Relaxed structures: P4/nmm BiOBr(001) on Pnma BiCuS2(001)

3 cells of BiOBr(001) on 2 of BiCuS2(001), with [100] along [010]; the film is strained by +4.9% and −0.9% in the plane and −2.5% along its normal. The learned potential PET-MAD placed the film on the substrate, for up to three pairs of terminations. DFT then relaxed up to 6 Å on each side of the interface, with the rest of the substrate held and the rest of the film rigid, and the same atoms of each slab alone.

The interface (34 Bi, 18 Br, 16 Cu, 18 O and 32 S atoms), relaxed in r2SCAN+rVV10:
118
Lattice="3.8918 0 0 0 12.3573 0 0 0 64" pbc="T T F"
S 2.918 5.334 6.52
S 2.918 11.513 6.52
Cu 2.921 1.258 7.215
Cu 2.921 7.437 7.215
S 0.976 2.244 7.695
S 0.976 8.422 7.695
Bi 0.972 4.765 8.218
Bi 0.972 10.944 8.218
Bi 2.916 1.469 10.196
Bi 2.916 7.648 10.196
S 2.918 3.982 10.673
S 2.918 10.161 10.673
Cu 0.973 4.657 11.734
Cu 0.973 10.836 11.734
S 0.973 0.754 11.848
S 0.973 6.933 11.848
S 0.973 3.844 13.865
S 0.973 10.022 13.865
Cu 0.973 1.568 13.98
Cu 0.973 7.747 13.98
S 2.919 0.854 15.031
S 2.919 7.033 15.031
Bi 2.919 4.52 15.563
Bi 2.919 10.699 15.563
Bi 0.973 1.659 17.343
Bi 0.973 7.837 17.343
S 0.973 5.324 17.875
S 0.973 11.503 17.875
Cu 2.919 4.611 18.926
Cu 2.919 10.789 18.926
S 2.919 2.335 19.041
S 2.919 8.514 19.041
S 2.919 5.424 21.057
S 2.919 11.603 21.057
Cu 2.919 1.521 21.172
Cu 2.919 7.7 21.172
S 0.973 2.235 22.223
S 0.973 8.414 22.223
Bi 0.973 4.748 22.755
Bi 0.973 10.927 22.755
Bi 2.919 1.431 24.535
Bi 2.919 7.609 24.535
S 2.919 3.944 25.067
S 2.919 10.122 25.067
Cu 0.973 4.657 26.118
Cu 0.973 10.836 26.118
S 0.973 0.754 26.233
S 0.973 6.933 26.233
S 0.973 3.844 28.25
S 0.973 10.022 28.25
Cu 0.973 1.568 28.364
Cu 0.973 7.747 28.364
S 2.919 0.867 29.405
S 2.919 7.074 29.462
Bi 2.919 4.565 29.919
Bi 2.919 10.717 29.913
Bi 0.976 1.702 31.762
Bi 0.977 7.873 31.916
S 0.974 11.539 32.309
S 0.975 5.351 32.479
Cu 2.921 4.378 32.946
Cu 2.92 10.652 32.95
S 2.922 2.211 33.462
S 2.922 8.527 33.581
Br 0.986 11.156 36.087
Br 0.984 2.988 36.213
Br 0.984 6.947 36.176
Bi 2.932 0.875 37.678
Bi 2.932 4.993 37.701
Bi 2.931 9.098 37.659
O 2.931 11.153 38.837
O 0.986 0.847 38.902
O 2.93 2.898 38.882
O 2.931 7.06 38.871
O 0.985 9.105 38.887
O 0.985 4.984 38.955
Bi 0.985 2.927 40.117
Bi 0.986 7.049 40.111
Bi 0.986 11.159 40.084
Br 2.931 0.856 41.605
Br 2.931 4.976 41.605
Br 2.931 9.095 41.605
Br 0.985 2.916 44.096
Br 0.985 7.035 44.096
Br 0.985 11.154 44.096
Bi 2.931 0.856 45.604
Bi 2.931 4.975 45.604
Bi 2.931 9.095 45.604
O 0.985 0.856 46.847
O 2.931 2.916 46.798
O 0.985 4.975 46.847
O 2.931 7.035 46.798
O 0.985 9.094 46.847
O 2.931 11.154 46.798
Bi 0.985 2.916 48.041
Bi 0.985 7.035 48.041
Bi 0.985 11.155 48.041
Br 2.931 0.856 49.547
Br 2.931 4.976 49.547
Br 2.931 9.095 49.547
Br 0.985 2.916 52.04
Br 0.985 7.035 52.04
Br 0.985 11.154 52.04
Bi 2.929 0.861 53.54
Bi 2.929 4.98 53.54
Bi 2.929 9.099 53.54
O 2.929 2.916 54.729
O 2.929 7.035 54.729
O 2.929 11.155 54.729
O 0.983 0.862 54.782
O 0.983 4.981 54.782
O 0.983 9.1 54.782
Bi 0.98 2.907 55.966
Bi 0.98 7.026 55.966
Bi 0.98 11.146 55.966
Br 2.93 0.871 57.519
Br 2.93 4.99 57.519
Br 2.93 9.109 57.519

The strained slab of P4/nmm BiOBr(001) alone (18 Bi, 18 Br and 18 O atoms), relaxed in r2SCAN+rVV10:
54
Lattice="3.8918 0 0 0 12.3573 0 0 0 34.56" pbc="T T F"
Br 0.99 2.929 6.584
Br 0.989 7.049 6.584
Br 0.99 11.167 6.581
Bi 2.936 0.835 8.136
Bi 2.934 4.954 8.134
Bi 2.934 9.074 8.135
O 2.938 2.915 9.32
O 2.936 7.034 9.319
O 2.936 11.154 9.321
O 0.991 0.849 9.374
O 0.991 4.969 9.373
O 0.991 9.089 9.374
Bi 0.992 2.909 10.562
Bi 0.991 7.027 10.562
Bi 0.991 11.146 10.563
Br 2.936 0.854 12.064
Br 2.936 4.973 12.064
Br 2.936 9.092 12.064
Br 0.991 2.913 14.556
Br 0.991 7.032 14.556
Br 0.991 11.151 14.556
Bi 2.937 0.853 16.064
Bi 2.937 4.973 16.064
Bi 2.937 9.092 16.064
O 0.991 0.853 17.307
O 2.936 2.913 17.258
O 0.991 4.972 17.307
O 2.936 7.032 17.258
O 0.991 9.091 17.307
O 2.936 11.151 17.258
Bi 0.99 2.913 18.501
Bi 0.99 7.032 18.501
Bi 0.99 11.152 18.501
Br 2.936 0.854 20.008
Br 2.936 4.973 20.008
Br 2.936 9.092 20.008
Br 0.991 2.913 22.5
Br 0.991 7.032 22.5
Br 0.991 11.151 22.5
Bi 2.935 0.858 24
Bi 2.935 4.977 24
Bi 2.935 9.096 24
O 0.988 0.859 25.242
O 2.935 2.913 25.189
O 0.988 4.978 25.242
O 2.935 7.032 25.189
O 0.988 9.097 25.242
O 2.935 11.152 25.189
Bi 0.986 2.904 26.426
Bi 0.986 7.024 26.426
Bi 0.986 11.143 26.426
Br 2.935 0.868 27.979
Br 2.935 4.987 27.979
Br 2.935 9.106 27.979
